Relaxed structures: P63/mmc Ru(10-10) on P63mc AlN(10-10)

4 cells of Ru(10-10) on 3 of AlN(10-10), with [1-21-3] along [0001]; the film is strained by +4.6% and −4.0% in the plane and +0.4% along its normal. The learned potential PET-MAD placed the film on the substrate, for up to three pairs of terminations. DFT then relaxed up to 6 Å on each side of the interface, with the rest of the substrate held and the rest of the film rigid, and the same atoms of each slab alone.

The interface (Al42N42Ru40), relaxed in r2SCAN+rVV10:
124
Lattice="0 4.9718 0 -9.3047 0 0 0 0 43.2" pbc="T T F"
N -6.205 3.088 7.206
N -3.103 3.088 7.206
N -0.002 3.088 7.206
Al -6.206 4.838 7.402
Al -3.104 4.838 7.402
Al -0.003 4.838 7.402
N -7.756 0.605 8.035
N -4.655 0.605 8.035
N -1.553 0.605 8.035
Al -7.755 2.504 7.972
Al -4.653 2.504 7.972
Al -1.552 2.504 7.972
N -7.755 3.065 9.845
N -4.654 3.065 9.845
N -1.552 3.065 9.845
Al -7.755 4.949 9.881
Al -4.654 4.949 9.881
Al -1.552 4.949 9.881
N -6.205 0.586 10.732
N -3.103 0.586 10.732
N -0.002 0.586 10.732
Al -6.204 2.49 10.728
Al -3.103 2.49 10.728
Al -0.001 2.49 10.728
N -6.203 3.066 12.526
N -3.102 3.066 12.526
N 0 3.066 12.526
Al -6.203 4.963 12.526
Al -3.102 4.963 12.526
Al 0 4.963 12.526
N -7.754 0.58 13.421
N -4.652 0.58 13.421
N -1.551 0.58 13.421
Al -7.754 2.478 13.421
Al -4.652 2.478 13.421
Al -1.551 2.478 13.421
N -7.754 3.066 15.212
N -4.652 3.066 15.212
N -1.551 3.066 15.212
Al -7.754 4.963 15.212
Al -4.652 4.963 15.212
Al -1.551 4.963 15.212
N -6.203 0.58 16.107
N -3.102 0.58 16.107
N 0 0.58 16.107
Al -6.203 2.478 16.107
Al -3.102 2.478 16.107
Al 0 2.478 16.107
N -6.203 3.066 17.898
N -3.102 3.066 17.898
N 0 3.066 17.898
Al -6.203 4.963 17.898
Al -3.102 4.963 17.898
Al 0 4.963 17.898
N -7.754 0.58 18.793
N -4.652 0.58 18.793
N -1.551 0.58 18.793
Al -7.754 2.478 18.793
Al -4.652 2.478 18.793
Al -1.551 2.478 18.793
Al -7.765 0 20.596
N -7.767 3.07 20.592
N -4.644 3.07 20.568
N -1.554 3.06 20.59
Al -4.651 4.963 20.577
Al -1.545 4.959 20.595
Al -6.188 2.487 21.443
N -6.202 0.598 21.457
N -3.1 0.57 21.471
N -0.005 0.576 21.531
Al -3.111 2.461 21.473
Al -0.014 2.47 21.481
N -6.168 3.132 23.206
Al -6.207 0.032 23.259
N -3.124 3.046 23.26
N -0.042 3.085 23.294
Al -3.103 4.93 23.259
Al -0.006 0.013 23.38
Al -7.721 2.54 23.999
N -4.644 0.632 24.064
N -7.712 0.681 24.135
N -1.606 0.514 24.205
Al -1.613 2.405 24.196
Al -4.676 2.52 24.209
Ru -2.119 4.321 26.039
Ru -4.708 0.276 26.052
Ru -7.072 1.52 26.126
Ru -9.254 2.944 26.195
Ru -4.585 2.885 26.839
Ru -9.258 0.43 26.88
Ru -2.307 1.779 26.884
Ru -6.917 4.065 26.873
Ru -5.758 1.035 28.34
Ru -3.431 4.794 28.324
Ru -8.092 2.276 28.394
Ru -1.123 3.549 28.387
Ru -1.13 1.049 29.148
Ru -5.783 3.515 29.149
Ru -8.107 4.756 29.149
Ru -3.453 2.275 29.154
Ru -4.61 0.414 30.701
Ru -6.936 1.653 30.723
Ru -9.268 2.9 30.727
Ru -2.289 4.143 30.724
Ru -9.264 0.415 31.484
Ru -2.286 1.658 31.484
Ru -4.612 2.901 31.484
Ru -6.938 4.144 31.484
Ru -5.777 1.038 33.061
Ru -8.103 2.281 33.061
Ru -1.124 3.524 33.061
Ru -3.45 4.767 33.061
Ru -1.116 1.041 33.844
Ru -3.442 2.284 33.844
Ru -5.769 3.527 33.844
Ru -8.095 4.77 33.844
Ru -4.61 0.419 35.358
Ru -6.937 1.662 35.358
Ru -9.263 2.905 35.358
Ru -2.284 4.148 35.358
Ru -9.262 0.416 36.027
Ru -2.284 1.659 36.027
Ru -4.61 2.902 36.027
Ru -6.936 4.145 36.027

The strained slab of P63/mmc Ru(10-10) alone (Ru40), relaxed in r2SCAN+rVV10:
40
Lattice="0 4.9718 0 -9.3047 0 0 0 0 23.04" pbc="T T F"
Ru -4.619 0.407 6.594
Ru -6.947 1.649 6.594
Ru -9.272 2.893 6.594
Ru -2.294 4.135 6.594
Ru -9.272 0.408 7.262
Ru -2.293 1.651 7.262
Ru -4.62 2.894 7.262
Ru -6.945 4.137 7.262
Ru -5.782 1.029 8.797
Ru -8.108 2.272 8.796
Ru -1.13 3.515 8.797
Ru -3.456 4.758 8.797
Ru -1.132 1.028 9.571
Ru -3.458 2.271 9.57
Ru -5.784 3.514 9.571
Ru -8.11 4.757 9.57
Ru -4.62 0.407 11.147
Ru -6.947 1.65 11.147
Ru -9.273 2.893 11.147
Ru -2.294 4.135 11.147
Ru -9.274 0.406 11.903
Ru -2.295 1.649 11.903
Ru -4.621 2.891 11.903
Ru -6.948 4.134 11.903
Ru -5.786 1.029 13.48
Ru -8.112 2.272 13.48
Ru -1.133 3.515 13.48
Ru -3.46 4.758 13.48
Ru -1.125 1.031 14.263
Ru -3.452 2.274 14.263
Ru -5.778 3.517 14.263
Ru -8.104 4.76 14.263
Ru -4.62 0.41 15.777
Ru -6.946 1.653 15.777
Ru -9.272 2.896 15.777
Ru -2.293 4.139 15.777
Ru -9.271 0.406 16.446
Ru -2.293 1.649 16.446
Ru -4.619 2.892 16.446
Ru -6.945 4.135 16.446
